Relaxed structures: Pnnm CrB4(101) on P63/mcm Hf5Si3(10-10)

3 cells of CrB4(101) on 2 of Hf5Si3(10-10), with [10-1] along [0001]; the film is strained by −0.8% and −4.1% in the plane and +1.4% along its normal. The learned potential PET-MAD placed the film on the substrate, for up to three pairs of terminations. DFT then relaxed up to 6 Å on each side of the interface, with the rest of the substrate held and the rest of the film rigid, and the same atoms of each slab alone.

The interface (120 B, 30 Cr, 40 Hf and 24 Si atoms), relaxed in r2SCAN+rVV10:
214
Lattice="5.4561 0 0 0 15.6916 0 0 0 38.4" pbc="T T F"
Si 4.098 0.87 7.04
Si 1.359 6.978 7.036
Si 4.098 8.716 7.04
Si 1.359 14.823 7.036
Hf 1.365 1.866 7.12
Hf 4.088 5.982 7.117
Hf 1.365 9.712 7.12
Hf 4.088 13.828 7.117
Hf 4.093 2.942 8.69
Hf 1.364 4.902 8.69
Hf 4.093 10.788 8.69
Hf 1.364 12.748 8.69
Hf 0 0.001 9.301
Hf 2.728 0.001 9.298
Hf 0 7.847 9.301
Hf 2.728 7.846 9.298
Si 1.368 2.39 9.687
Si 4.094 5.456 9.686
Si 1.368 10.236 9.687
Si 4.094 13.302 9.686
Si 4.092 1.54 11.159
Si 1.366 6.304 11.157
Si 4.092 9.386 11.159
Si 1.366 14.15 11.157
Hf 0 3.922 11.555
Hf 2.728 3.924 11.553
Hf 0 11.768 11.555
Hf 2.728 11.77 11.553
Hf 1.364 0.991 12.099
Hf 4.092 6.855 12.099
Hf 1.364 8.836 12.099
Hf 4.092 14.701 12.099
Hf 4.092 1.981 13.814
Si 1.364 3.064 13.814
Si 4.092 4.782 13.814
Hf 1.364 5.865 13.814
Hf 4.092 9.827 13.814
Si 1.364 10.91 13.814
Si 4.092 12.628 13.814
Hf 1.364 13.71 13.814
Hf 1.34 0.953 15.478
Hf 4.112 6.892 15.488
Hf 1.4 8.842 15.522
Hf 4.055 14.74 15.454
Hf 0.009 3.945 16.047
Hf 2.744 3.926 16.07
Hf 2.718 11.802 16.109
Hf 5.447 11.759 16.113
Si 4.081 1.523 16.459
Si 1.396 6.366 16.471
Si 4.134 9.368 16.483
Si 1.279 14.156 16.518
Si 1.309 2.357 17.849
Si 4.15 5.522 17.876
Si 1.405 10.238 17.944
Si 4.085 13.393 17.863
Hf 5.394 0.066 18.446
Hf 2.855 7.886 18.424
Hf 2.66 15.674 18.358
Hf 0.133 7.824 18.611
Hf 1.431 4.886 18.745
Hf 3.984 2.98 18.81
Hf 4.04 10.792 18.823
Hf 1.156 12.768 19.078
B 2.826 6.396 20.419
B 2.91 1.252 20.458
B 0.082 5.754 20.525
B 0.109 10.96 20.569
B 5.299 4.113 20.742
B 5.173 9.317 20.663
B 2.833 11.785 20.651
B 5.329 14.524 20.731
B 0.135 0.464 20.756
B 2.526 2.842 20.834
B 2.451 7.98 20.822
B 2.707 13.408 20.755
Cr 1.896 10.007 20.936
Cr 1.934 15.244 21.09
Cr 4.704 2.137 21.206
Cr 4.592 7.396 21.198
Cr 4.663 12.613 21.239
Cr 1.964 4.765 21.25
B 3.999 5.466 21.44
B 3.971 0.279 21.51
B 1.322 1.504 21.476
B 1.243 6.71 21.522
B 3.963 10.69 21.456
B 1.224 11.877 21.544
B 0.918 8.359 21.618
B 3.651 9.037 21.645
B 1.03 13.569 21.643
B 0.978 3.139 21.683
B 3.742 3.826 21.669
B 3.794 14.32 21.669
B 1.59 0.52 22.993
B 4.302 1.216 23.033
B 1.558 5.755 23.023
B 4.285 6.425 22.987
B 1.564 10.942 23.005
B 4.288 11.661 22.999
B 4.001 2.854 23.204
B 1.259 4.112 23.218
B 3.962 8.07 23.186
B 1.254 9.318 23.165
B 4.006 13.318 23.199
B 1.294 14.564 23.179
Cr 0.65 12.617 23.544
Cr 0.643 2.164 23.601
Cr 3.359 4.784 23.606
Cr 0.612 7.41 23.578
Cr 3.34 10.009 23.57
Cr 3.369 15.249 23.595
B 0.012 0.232 23.959
B 2.731 1.493 23.974
B 5.442 5.466 23.971
B 2.719 6.722 23.971
B 5.446 10.689 23.956
B 2.725 11.942 23.965
B 2.418 8.358 24.141
B 2.446 13.587 24.143
B 5.175 14.285 24.148
B 2.433 3.134 24.156
B 5.165 3.825 24.159
B 5.132 9.047 24.15
B 3.031 0.513 25.449
B 0.311 1.204 25.446
B 3.031 5.743 25.449
B 0.311 6.434 25.446
B 3.031 10.974 25.449
B 0.311 11.665 25.446
B 5.453 2.843 25.645
B 2.729 4.104 25.637
B 5.453 8.074 25.645
B 2.729 9.334 25.637
B 5.453 13.305 25.645
B 2.729 14.565 25.637
Cr 2.093 2.169 26.031
Cr 4.821 4.785 26.032
Cr 2.093 7.399 26.031
Cr 4.821 10.015 26.032
Cr 2.093 12.63 26.031
Cr 4.821 15.246 26.032
B 1.457 0.237 26.425
B 4.19 1.494 26.424
B 1.457 5.467 26.425
B 4.19 6.725 26.424
B 1.457 10.698 26.425
B 4.19 11.955 26.424
B 3.878 3.134 26.615
B 1.162 3.826 26.619
B 3.878 8.364 26.615
B 1.162 9.057 26.619
B 3.878 13.595 26.615
B 1.162 14.287 26.619
B 4.491 0.507 27.911
B 1.763 1.22 27.91
B 4.491 5.738 27.911
B 1.763 6.451 27.91
B 4.491 10.968 27.911
B 1.763 11.681 27.91
B 1.475 2.857 28.093
B 4.204 4.1 28.089
B 1.475 8.088 28.093
B 4.204 9.331 28.089
B 1.475 13.318 28.093
B 4.204 14.561 28.089
Cr 3.567 2.173 28.465
Cr 0.84 4.786 28.464
Cr 3.567 7.403 28.465
Cr 0.84 10.017 28.464
Cr 3.567 12.634 28.465
Cr 0.84 15.247 28.464
B 2.916 0.242 28.875
B 0.188 1.486 28.878
B 2.916 5.473 28.875
B 0.188 6.717 28.878
B 2.916 10.703 28.875
B 0.188 11.947 28.878
B 5.342 3.131 29.072
B 2.615 3.828 29.073
B 5.342 8.361 29.072
B 2.615 9.059 29.073
B 5.342 13.592 29.072
B 2.615 14.289 29.073
B 0.458 0.498 30.43
B 3.186 1.232 30.425
B 0.458 5.729 30.43
B 3.186 6.462 30.425
B 0.458 10.959 30.43
B 3.186 11.693 30.425
B 2.897 2.861 30.644
B 0.168 4.1 30.637
B 2.897 8.091 30.644
B 0.168 9.331 30.637
B 2.897 13.322 30.644
B 0.168 14.562 30.637
Cr 4.983 2.174 30.845
Cr 2.256 4.787 30.845
Cr 4.983 7.405 30.845
Cr 2.256 10.018 30.845
Cr 4.983 12.635 30.845
Cr 2.256 15.248 30.845
B 4.315 0.219 31.191
B 1.587 1.513 31.192
B 4.315 5.45 31.191
B 1.587 6.743 31.192
B 4.315 10.68 31.191
B 1.587 11.974 31.192
B 1.305 3.091 31.386
B 4.037 3.87 31.389
B 1.305 8.322 31.386
B 4.037 9.101 31.389
B 1.305 13.552 31.386
B 4.037 14.332 31.389

The strained slab of Pnnm CrB4(101) alone (120 B and 30 Cr atoms), relaxed in r2SCAN+rVV10:
150
Lattice="5.4561 0 0 0 15.6916 0 0 0 24" pbc="T T F"
B 0.16 0.529 6.608
B 2.888 1.295 6.608
B 0.16 5.76 6.608
B 2.888 6.526 6.608
B 0.16 10.991 6.608
B 2.888 11.756 6.608
B 2.609 2.864 6.839
B 5.337 4.192 6.839
B 2.609 8.094 6.839
B 5.337 9.422 6.839
B 2.609 13.325 6.84
B 5.337 14.653 6.839
Cr 4.654 2.216 7.181
Cr 1.926 4.839 7.181
Cr 4.654 7.447 7.181
Cr 1.926 10.07 7.181
Cr 4.654 12.677 7.181
Cr 1.926 15.3 7.181
B 4.02 0.285 7.384
B 1.292 1.54 7.385
B 4.02 5.515 7.384
B 1.291 6.771 7.385
B 4.02 10.746 7.384
B 1.291 12.001 7.384
B 1.009 3.162 7.593
B 3.738 3.894 7.593
B 1.009 8.392 7.593
B 3.738 9.124 7.593
B 1.009 13.623 7.592
B 3.738 14.355 7.593
B 1.596 0.567 8.968
B 4.324 1.258 8.968
B 1.596 5.798 8.968
B 4.324 6.488 8.968
B 1.596 11.028 8.968
B 4.324 11.719 8.968
B 4.016 2.9 9.169
B 1.288 4.156 9.169
B 4.016 8.13 9.169
B 1.288 9.387 9.169
B 4.016 13.361 9.169
B 1.288 14.617 9.169
Cr 0.651 2.217 9.571
Cr 3.379 4.838 9.571
Cr 0.651 7.448 9.571
Cr 3.379 10.069 9.571
Cr 0.651 12.678 9.571
Cr 3.379 15.299 9.571
B 0.02 0.282 9.93
B 2.748 1.542 9.931
B 0.02 5.513 9.93
B 2.748 6.772 9.931
B 0.02 10.743 9.93
B 2.748 12.003 9.931
B 2.454 3.178 10.111
B 5.181 3.876 10.114
B 2.454 8.409 10.111
B 5.181 9.107 10.114
B 2.454 13.639 10.111
B 5.181 14.337 10.114
B 3.046 0.565 11.418
B 0.327 1.256 11.415
B 3.046 5.796 11.418
B 0.327 6.487 11.415
B 3.046 11.026 11.418
B 0.327 11.717 11.415
B 0.012 2.896 11.615
B 2.745 4.156 11.607
B 0.012 8.126 11.615
B 2.745 9.387 11.607
B 0.012 13.357 11.615
B 2.745 14.617 11.607
Cr 2.108 2.221 12.001
Cr 4.837 4.837 12.001
Cr 2.108 7.452 12.001
Cr 4.837 10.068 12.001
Cr 2.108 12.682 12.001
Cr 4.837 15.298 12.001
B 1.473 0.289 12.394
B 4.206 1.547 12.394
B 1.473 5.52 12.394
B 4.206 6.777 12.394
B 1.473 10.75 12.394
B 4.206 12.008 12.394
B 3.894 3.186 12.585
B 1.178 3.879 12.588
B 3.894 8.417 12.585
B 1.178 9.109 12.588
B 3.894 13.647 12.585
B 1.178 14.34 12.588
B 4.507 0.56 13.88
B 1.779 1.273 13.88
B 4.507 5.79 13.88
B 1.779 6.503 13.88
B 4.507 11.021 13.88
B 1.779 11.734 13.88
B 1.491 2.91 14.062
B 4.22 4.153 14.058
B 1.491 8.14 14.062
B 4.22 9.383 14.058
B 1.491 13.371 14.062
B 4.22 14.614 14.058
Cr 3.582 2.225 14.434
Cr 0.855 4.839 14.434
Cr 3.582 7.456 14.434
Cr 0.855 10.069 14.434
Cr 3.582 12.686 14.434
Cr 0.855 15.3 14.434
B 2.931 0.295 14.845
B 0.203 1.539 14.847
B 2.931 5.525 14.845
B 0.203 6.769 14.847
B 2.931 10.756 14.845
B 0.203 12 14.847
B 5.358 3.183 15.041
B 2.631 3.881 15.043
B 5.358 8.414 15.041
B 2.631 9.111 15.043
B 5.358 13.645 15.041
B 2.631 14.341 15.043
B 0.474 0.551 16.4
B 3.201 1.284 16.395
B 0.474 5.781 16.4
B 3.201 6.515 16.395
B 0.474 11.012 16.4
B 3.201 11.745 16.395
B 2.913 2.913 16.614
B 0.183 4.153 16.607
B 2.913 8.144 16.614
B 0.183 9.383 16.607
B 2.913 13.374 16.614
B 0.183 14.614 16.607
Cr 4.999 2.227 16.814
Cr 2.272 4.84 16.814
Cr 4.999 7.457 16.814
Cr 2.272 10.07 16.814
Cr 4.999 12.688 16.814
Cr 2.272 15.301 16.814
B 4.331 0.272 17.161
B 1.602 1.565 17.161
B 4.331 5.502 17.161
B 1.602 6.796 17.161
B 4.331 10.733 17.161
B 1.602 12.026 17.161
B 1.321 3.144 17.355
B 4.052 3.923 17.359
B 1.321 8.374 17.355
B 4.052 9.153 17.359
B 1.321 13.605 17.355
B 4.052 14.384 17.359

The interface (120 B, 30 Cr, 40 Hf and 24 Si atoms), relaxed in r2SCAN+rVV10:
214
Lattice="5.4561 0 0 0 15.6916 0 0 0 38.4" pbc="T T F"
Si 1.361 2.375 6.996
Si 4.09 5.475 6.995
Si 1.361 10.221 6.996
Si 4.09 13.321 6.995
Hf 2.727 0.007 7.365
Hf 5.454 0.001 7.366
Hf 5.454 7.847 7.366
Hf 2.727 7.853 7.365
Hf 4.091 2.916 7.837
Hf 1.362 4.935 7.83
Hf 4.091 10.761 7.837
Hf 1.362 12.781 7.83
Si 4.092 0.881 9.617
Si 1.364 6.966 9.615
Si 4.092 8.727 9.617
Si 1.364 14.811 9.615
Hf 1.364 1.959 9.662
Hf 4.09 5.891 9.661
Hf 1.364 9.805 9.662
Hf 4.09 13.737 9.661
Hf 4.093 2.935 11.347
Hf 1.364 4.912 11.348
Hf 4.093 10.781 11.347
Hf 1.364 12.758 11.348
Hf 0 0 11.895
Hf 2.728 0 11.895
Hf 0 7.846 11.895
Hf 2.728 7.846 11.895
Si 1.364 2.391 12.284
Si 4.092 5.455 12.284
Si 1.364 10.237 12.284
Si 4.092 13.301 12.284
Si 4.092 1.532 13.771
Si 1.364 6.314 13.771
Si 4.092 9.378 13.771
Si 1.364 14.16 13.771
Hf 2.724 3.929 14.203
Hf 5.449 3.931 14.161
Hf 2.722 11.761 14.163
Hf 5.454 11.763 14.207
Hf 1.349 0.993 14.729
Hf 4.111 6.857 14.714
Hf 1.384 8.833 14.718
Hf 4.077 14.7 14.729
Hf 4.042 2.014 16.368
Hf 1.382 5.896 16.393
Hf 4.114 9.793 16.4
Hf 1.316 13.683 16.374
Si 1.258 3.092 16.456
Si 4.162 4.802 16.467
Si 1.439 10.889 16.472
Si 3.987 12.606 16.459
Hf 1.283 1.043 18.175
Hf 4.014 14.655 18.189
Hf 4.175 6.84 18.256
Hf 1.451 8.867 18.293
Hf 2.709 3.9 18.641
Hf 5.445 11.798 18.637
Si 4.081 1.491 18.857
Si 1.47 6.287 18.946
Si 1.352 14.217 18.866
Hf 5.376 3.962 19.046
Si 4.198 9.417 18.96
Hf 2.657 11.748 19.04
B 4.102 5.617 20.39
B 1.371 10.128 20.397
B 4.258 0.353 20.505
B 1.53 15.387 20.499
B 1.581 4.871 20.613
B 4.309 10.873 20.619
B 1.382 3.215 20.786
B 3.864 7.208 20.818
B 1.135 8.54 20.832
B 4.115 12.536 20.771
B 3.956 2.006 20.878
B 1.228 13.744 20.898
Cr 0.542 6.569 21.109
Cr 3.268 9.181 21.122
Cr 0.604 1.359 21.183
Cr 3.33 14.385 21.189
Cr 3.325 3.953 21.307
Cr 0.599 11.793 21.306
B 2.667 0.616 21.507
B 5.327 4.699 21.527
B 2.599 11.048 21.53
B 5.396 15.128 21.51
B 2.652 5.881 21.578
B 5.38 9.865 21.584
B 2.428 2.264 21.738
B 5.158 3.023 21.669
B 2.329 7.529 21.704
B 5.054 8.216 21.707
B 2.433 12.721 21.671
B 5.153 13.479 21.741
B 0.241 0.381 23.018
B 0.226 5.618 23.015
B 2.952 10.127 23.018
B 2.969 15.365 23.019
B 2.959 4.917 23.063
B 0.231 10.83 23.065
B 5.417 2.025 23.215
B 5.368 7.249 23.22
B 2.638 8.496 23.22
B 2.687 13.721 23.218
B 2.675 3.265 23.252
B 5.403 12.481 23.253
Cr 2.034 1.325 23.625
Cr 4.774 3.96 23.609
Cr 2.007 6.572 23.616
Cr 4.735 9.173 23.617
Cr 2.046 11.787 23.612
Cr 4.762 14.42 23.625
B 4.129 0.653 23.995
B 1.388 4.635 24.007
B 4.121 5.89 24.008
B 1.392 9.855 24.009
B 4.116 11.11 24.009
B 1.401 15.092 23.995
B 3.847 2.293 24.184
B 1.117 2.99 24.188
B 3.81 7.53 24.188
B 1.082 8.214 24.191
B 3.845 12.755 24.186
B 1.119 13.452 24.188
B 1.709 0.371 25.482
B 4.429 4.911 25.485
B 1.709 5.602 25.482
B 4.429 10.141 25.485
B 1.709 10.832 25.482
B 4.429 15.372 25.485
B 1.395 2.011 25.681
B 4.127 3.271 25.674
B 1.395 7.241 25.681
B 4.127 8.502 25.674
B 1.395 12.472 25.681
B 4.127 13.732 25.674
Cr 3.491 1.336 26.067
Cr 0.763 3.952 26.068
Cr 3.491 6.567 26.067
Cr 0.763 9.183 26.068
Cr 3.491 11.797 26.067
Cr 0.763 14.413 26.068
B 0.132 0.662 26.46
B 2.855 4.635 26.461
B 0.132 5.892 26.46
B 2.855 9.865 26.461
B 0.132 11.123 26.46
B 2.855 15.096 26.461
B 5.276 2.301 26.652
B 2.56 2.994 26.655
B 5.276 7.532 26.652
B 2.56 8.224 26.655
B 5.276 12.762 26.652
B 2.56 13.455 26.655
B 3.161 0.388 27.946
B 0.433 4.905 27.947
B 3.161 5.618 27.946
B 0.433 10.136 27.947
B 3.161 10.849 27.946
B 0.433 15.366 27.947
B 2.873 2.025 28.129
B 0.146 3.268 28.125
B 2.873 7.255 28.129
B 0.146 8.498 28.125
B 2.873 12.486 28.129
B 0.146 13.729 28.125
Cr 4.965 1.34 28.501
Cr 2.238 3.953 28.5
Cr 4.965 6.571 28.501
Cr 2.238 9.184 28.5
Cr 4.965 11.801 28.501
Cr 2.238 14.415 28.5
B 1.586 0.654 28.914
B 4.314 4.64 28.911
B 1.586 5.884 28.914
B 4.314 9.871 28.911
B 1.586 11.115 28.914
B 4.314 15.101 28.911
B 1.284 2.298 29.108
B 4.013 2.995 29.109
B 1.284 7.529 29.108
B 4.013 8.226 29.109
B 1.284 12.759 29.108
B 4.013 13.456 29.109
B 4.584 0.399 30.461
B 1.856 4.896 30.466
B 4.584 5.63 30.461
B 1.856 10.127 30.466
B 4.584 10.86 30.461
B 1.856 15.357 30.466
B 4.295 2.028 30.68
B 1.566 3.268 30.673
B 4.295 7.259 30.68
B 1.566 8.498 30.673
B 4.295 12.489 30.68
B 1.566 13.729 30.673
Cr 0.925 1.342 30.881
Cr 3.654 3.954 30.881
Cr 0.925 6.572 30.881
Cr 3.654 9.185 30.881
Cr 0.925 11.803 30.881
Cr 3.654 14.416 30.881
B 2.985 0.68 31.228
B 0.257 4.617 31.227
B 2.985 5.911 31.228
B 0.257 9.848 31.227
B 2.985 11.141 31.228
B 0.257 15.078 31.227
B 2.703 2.259 31.422
B 5.435 3.038 31.425
B 2.703 7.489 31.422
B 5.435 8.268 31.425
B 2.703 12.72 31.422
B 5.435 13.499 31.425

The interface (120 B, 30 Cr, 40 Hf and 24 Si atoms), relaxed in r2SCAN+rVV10:
214
Lattice="5.4561 0 0 0 15.6916 0 0 0 38.4" pbc="T T F"
Hf 4.095 2.814 7.103
Hf 1.36 5.035 7.102
Hf 4.095 10.66 7.103
Hf 1.36 12.881 7.102
Hf 0.001 0.001 7.548
Hf 2.728 -0.001 7.545
Hf 0.001 7.847 7.548
Hf 2.728 7.845 7.545
Si 1.369 2.407 7.746
Si 4.093 5.44 7.741
Si 1.369 10.253 7.746
Si 4.093 13.286 7.741
Si 4.09 1.504 9.443
Si 1.364 6.341 9.442
Si 4.09 9.35 9.443
Si 1.364 14.187 9.442
Hf 2.727 3.925 9.732
Hf 5.455 3.923 9.733
Hf 2.727 11.771 9.732
Hf 5.455 11.769 9.733
Hf 1.363 1.008 10.324
Hf 4.089 6.837 10.323
Hf 1.363 8.854 10.324
Hf 4.089 14.683 10.323
Hf 4.092 1.981 12.039
Si 1.364 3.064 12.039
Si 4.092 4.782 12.039
Hf 1.364 5.865 12.039
Hf 4.092 9.827 12.039
Si 1.364 10.91 12.039
Si 4.092 12.628 12.039
Hf 1.364 13.71 12.039
Hf 1.364 0.991 13.754
Hf 4.092 6.855 13.754
Hf 1.364 8.836 13.754
Hf 4.092 14.701 13.754
Hf 0.001 3.933 14.305
Hf 2.729 3.913 14.306
Hf 0.003 11.791 14.311
Hf 2.731 11.764 14.299
Si 4.091 1.53 14.69
Si 1.391 6.313 14.691
Si 4.121 9.387 14.706
Si 1.378 14.164 14.711
Si 1.378 10.238 16.144
Si 1.337 2.401 16.184
Si 4.086 5.464 16.157
Si 4.063 13.299 16.171
Hf 2.704 0.029 16.634
Hf 5.434 0.009 16.582
Hf 0.057 7.815 16.597
Hf 2.786 7.864 16.586
Hf 4.068 2.953 17.075
Hf 1.362 4.915 17.095
Hf 1.338 12.745 17.143
Hf 4.113 10.784 17.167
Hf 1.399 9.82 18.748
Si 4.054 0.947 18.827
Hf 4.027 5.796 18.838
Si 1.405 6.984 18.813
Si 4.241 8.655 18.847
Hf 3.906 13.776 18.825
Hf 1.207 2.035 18.903
Si 1.249 14.808 18.851
B 2.707 11.911 20.333
B 5.432 11.293 20.409
B 5.372 0.685 20.544
B 2.75 1.53 20.602
B 0.041 6.029 20.603
B 2.63 6.829 20.572
B 5.208 4.381 20.706
B 5.093 9.662 20.715
B 5.172 14.753 20.745
B 2.485 3.167 20.768
B 2.335 8.421 20.767
B 2.376 13.507 20.819
Cr 4.505 2.434 21.132
Cr 4.492 7.697 21.131
Cr 1.79 15.52 21.101
Cr 1.774 5.075 21.152
Cr 1.78 10.31 21.234
Cr 4.515 12.897 21.241
B 3.848 10.985 21.395
B 1.119 12.226 21.43
B 3.835 0.516 21.529
B 1.079 1.705 21.488
B 3.809 5.812 21.469
B 1.1 7.027 21.544
B 0.874 3.382 21.579
B 3.626 4.149 21.584
B 3.555 14.54 21.64
B 0.786 8.69 21.681
B 3.544 9.362 21.669
B 0.843 13.845 21.689
B 1.424 0.782 22.982
B 4.157 1.498 22.993
B 1.421 6.03 22.998
B 4.143 6.74 22.983
B 1.426 11.279 22.991
B 4.155 11.931 22.985
B 3.867 3.142 23.161
B 1.131 4.386 23.157
B 3.842 8.374 23.171
B 1.098 9.637 23.201
B 3.834 13.579 23.195
B 1.128 14.844 23.178
Cr 0.498 2.451 23.531
Cr 3.223 5.07 23.533
Cr 0.476 7.682 23.581
Cr 3.211 10.3 23.589
Cr 0.489 12.919 23.585
Cr 3.217 15.534 23.571
B 5.314 0.516 23.949
B 2.585 1.771 23.946
B 5.308 5.753 23.948
B 2.579 7.008 23.955
B 5.309 10.976 23.958
B 2.584 12.238 23.96
B 2.296 3.415 24.122
B 5.027 4.111 24.126
B 2.279 8.652 24.139
B 5.01 9.341 24.145
B 2.294 13.873 24.14
B 5.011 14.564 24.141
B 2.888 0.8 25.434
B 0.168 1.491 25.431
B 2.888 6.03 25.434
B 0.168 6.722 25.431
B 2.888 11.261 25.434
B 0.168 11.952 25.431
B 5.31 3.131 25.63
B 2.587 4.391 25.622
B 5.31 8.361 25.63
B 2.587 9.621 25.622
B 5.31 13.592 25.63
B 2.587 14.852 25.622
Cr 1.95 2.456 26.016
Cr 4.678 5.072 26.017
Cr 1.95 7.686 26.016
Cr 4.678 10.303 26.017
Cr 1.95 12.917 26.016
Cr 4.678 15.533 26.017
B 1.314 0.524 26.41
B 4.048 1.782 26.409
B 1.314 5.755 26.41
B 4.048 7.012 26.409
B 1.314 10.985 26.41
B 4.048 12.243 26.409
B 3.736 3.421 26.6
B 1.019 4.114 26.604
B 3.736 8.652 26.6
B 1.019 9.344 26.604
B 3.736 13.882 26.6
B 1.019 14.575 26.604
B 4.348 0.794 27.896
B 1.62 1.508 27.895
B 4.348 6.025 27.896
B 1.62 6.738 27.895
B 4.348 11.255 27.896
B 1.62 11.969 27.895
B 1.332 3.145 28.078
B 4.062 4.388 28.074
B 1.332 8.375 28.078
B 4.062 9.618 28.074
B 1.332 13.606 28.078
B 4.062 14.849 28.074
Cr 3.424 2.46 28.45
Cr 0.697 5.073 28.449
Cr 3.424 7.691 28.45
Cr 0.697 10.304 28.449
Cr 3.424 12.921 28.45
Cr 0.697 15.534 28.449
B 2.773 0.529 28.86
B 0.045 1.774 28.863
B 2.773 5.76 28.86
B 0.045 7.004 28.863
B 2.773 10.991 28.86
B 0.045 12.235 28.863
B 5.2 3.418 29.056
B 2.473 4.115 29.058
B 5.2 8.649 29.056
B 2.473 9.346 29.058
B 5.2 13.879 29.056
B 2.473 14.576 29.058
B 0.316 0.786 30.415
B 3.043 1.519 30.41
B 0.316 6.016 30.415
B 3.043 6.749 30.41
B 0.316 11.247 30.415
B 3.043 11.98 30.41
B 2.754 3.148 30.629
B 0.025 4.388 30.622
B 2.754 8.379 30.629
B 0.025 9.618 30.622
B 2.754 13.609 30.629
B 0.025 14.849 30.622
Cr 4.84 2.462 30.83
Cr 2.113 5.074 30.83
Cr 4.84 7.692 30.83
Cr 2.113 10.305 30.83
Cr 4.84 12.923 30.83
Cr 2.113 15.535 30.83
B 4.172 0.507 31.176
B 1.444 1.8 31.177
B 4.172 5.737 31.176
B 1.444 7.031 31.177
B 4.172 10.968 31.176
B 1.444 12.261 31.177
B 1.163 3.379 31.371
B 3.894 4.158 31.374
B 1.163 8.609 31.371
B 3.894 9.388 31.374
B 1.163 13.84 31.371
B 3.894 14.619 31.374
